Relaxed structures: I41/amd Sn(100) on Cmcm HfGe2(021)

5 cells of Sn(100) on 3 of HfGe2(021), with [01-2] along [1-12]; the film is strained by +4.2% and −2.3% in the plane and −0.6% along its normal. The learned potential PET-MAD placed the film on the substrate, for up to three pairs of terminations. DFT then relaxed up to 6 Å on each side of the interface, with the rest of the substrate held and the rest of the film rigid, and the same atoms of each slab alone.

The interface (Ge48Hf24Sn40), relaxed in r2SCAN+rVV10:
112
Lattice="-1.8899 8.3498 0 -11.3392 0 0 0 0 38.4" pbc="T T F"
Ge -9.446 5.053 7.639
Ge -5.666 5.053 7.639
Ge -1.886 5.053 7.639
Ge -9.445 1.212 7.897
Ge -5.665 1.212 7.897
Ge -1.885 1.212 7.897
Hf -11.339 6.831 8.826
Hf -7.559 6.831 8.826
Hf -3.779 6.831 8.826
Hf -11.341 3.294 9.001
Hf -7.561 3.294 9.001
Hf -3.781 3.294 9.001
Ge -11.336 0.497 9.52
Ge -7.556 0.497 9.52
Ge -3.777 0.497 9.52
Ge -9.45 5.274 10.124
Ge -5.671 5.274 10.124
Ge -1.891 5.274 10.124
Ge -9.451 2.855 10.937
Ge -5.671 2.855 10.937
Ge -1.891 2.855 10.937
Ge -11.339 7.943 11.388
Ge -7.559 7.943 11.388
Ge -3.779 7.943 11.388
Hf -11.341 5.174 12.121
Hf -7.561 5.174 12.121
Hf -3.781 5.174 12.121
Hf -11.341 1.496 12.37
Hf -7.561 1.496 12.37
Hf -3.781 1.496 12.37
Ge -9.449 7.091 13.051
Ge -5.67 7.091 13.051
Ge -1.89 7.091 13.051
Ge -9.449 3.712 13.448
Ge -5.67 3.712 13.448
Ge -1.89 3.712 13.448
Ge -9.449 1.294 14.327
Ge -5.67 1.294 14.327
Ge -1.89 1.294 14.327
Ge -11.339 6.265 14.724
Ge -7.559 6.265 14.724
Ge -3.78 6.265 14.724
Hf -11.331 3.509 15.448
Hf -7.56 3.503 15.443
Hf -3.778 3.495 15.444
Hf -9.457 8.189 15.67
Hf -5.682 8.182 15.67
Hf -1.896 8.189 15.664
Ge -9.45 5.426 16.417
Ge -5.672 5.41 16.415
Ge -1.902 5.414 16.409
Ge -9.444 2.044 16.817
Ge -5.685 2.051 16.815
Ge -1.888 2.05 16.812
Ge -11.349 7.952 17.621
Ge -7.574 7.952 17.632
Ge -3.792 7.951 17.611
Ge -11.352 4.58 18.19
Ge -7.557 4.595 18.163
Ge -3.755 4.575 18.16
Hf -11.316 1.758 18.782
Hf -7.561 1.764 18.8
Hf -3.8 1.787 18.76
Hf -9.474 6.545 18.997
Hf -5.692 6.546 18.999
Hf -1.924 6.553 19.011
Ge -9.453 3.7 19.727
Ge -5.68 3.712 19.809
Ge -1.877 3.708 19.801
Ge -9.519 0.08 20.118
Ge -5.629 0.19 20.122
Ge -1.936 0.22 20.062
Sn -3.966 6.116 21.419
Sn -4.154 2.148 21.853
Sn -10.962 2.277 21.93
Sn -7.077 6.464 21.886
Sn -7.254 3.192 22.094
Sn -9.762 5.197 22.081
Sn -7.65 0.263 22.236
Sn -12.35 6.77 22.152
Sn -2.063 3.99 22.707
Sn -1.674 0.31 22.896
Sn -9.804 1.681 24.75
Sn -5.316 2.445 24.757
Sn -6.481 6.672 24.877
Sn -10.495 5.671 25.192
Sn -1.745 7.362 25.226
Sn -7.883 3.975 25.301
Sn -3.873 5.101 25.29
Sn -9.013 8.334 25.335
Sn -0.975 3.267 25.432
Sn -2.895 0.809 25.468
Sn -1.585 0.026 28.158
Sn -8.344 0.71 28.159
Sn -4.231 1.696 28.158
Sn -10.99 2.38 28.159
Sn -6.877 3.366 28.158
Sn -2.296 4.05 28.159
Sn -9.523 5.036 28.158
Sn -4.942 5.72 28.159
Sn -12.168 6.706 28.158
Sn -7.588 7.39 28.159
Sn -2.787 0.779 30.895
Sn -9.818 1.634 30.899
Sn -5.433 2.449 30.895
Sn -1.125 3.304 30.899
Sn -8.079 4.119 30.895
Sn -3.77 4.974 30.899
Sn -10.725 5.789 30.895
Sn -6.416 6.644 30.899
Sn -2.031 7.459 30.895
Sn -9.062 8.314 30.899

The strained slab of I41/amd Sn(100) alone (Sn40), relaxed in r2SCAN+rVV10:
40
Lattice="-1.8899 8.3498 0 -11.3392 0 0 0 0 21.6" pbc="T T F"
Sn -8.479 0.8 6.536
Sn -4.133 1.631 6.53
Sn -11.125 2.47 6.536
Sn -6.779 3.301 6.53
Sn -2.431 4.14 6.536
Sn -9.424 4.971 6.53
Sn -5.077 5.81 6.536
Sn -12.07 6.641 6.53
Sn -7.723 7.48 6.536
Sn -3.377 8.311 6.53
Sn -7.221 0.008 9.293
Sn -2.743 0.756 9.287
Sn -9.867 1.678 9.293
Sn -5.389 2.426 9.287
Sn -1.173 3.348 9.293
Sn -8.035 4.096 9.287
Sn -3.819 5.018 9.293
Sn -10.68 5.766 9.287
Sn -6.465 6.688 9.293
Sn -1.987 7.436 9.287
Sn -1.601 0.035 12.277
Sn -8.36 0.719 12.278
Sn -4.247 1.705 12.277
Sn -11.005 2.389 12.278
Sn -6.892 3.375 12.277
Sn -2.312 4.059 12.278
Sn -9.538 5.045 12.277
Sn -4.958 5.729 12.278
Sn -12.184 6.715 12.277
Sn -7.604 7.399 12.278
Sn -2.803 0.788 15.015
Sn -9.833 1.643 15.018
Sn -5.448 2.458 15.015
Sn -1.14 3.313 15.018
Sn -8.094 4.128 15.015
Sn -3.786 4.983 15.018
Sn -10.74 5.798 15.015
Sn -6.432 6.653 15.018
Sn -2.047 7.468 15.015
Sn -9.077 8.323 15.018
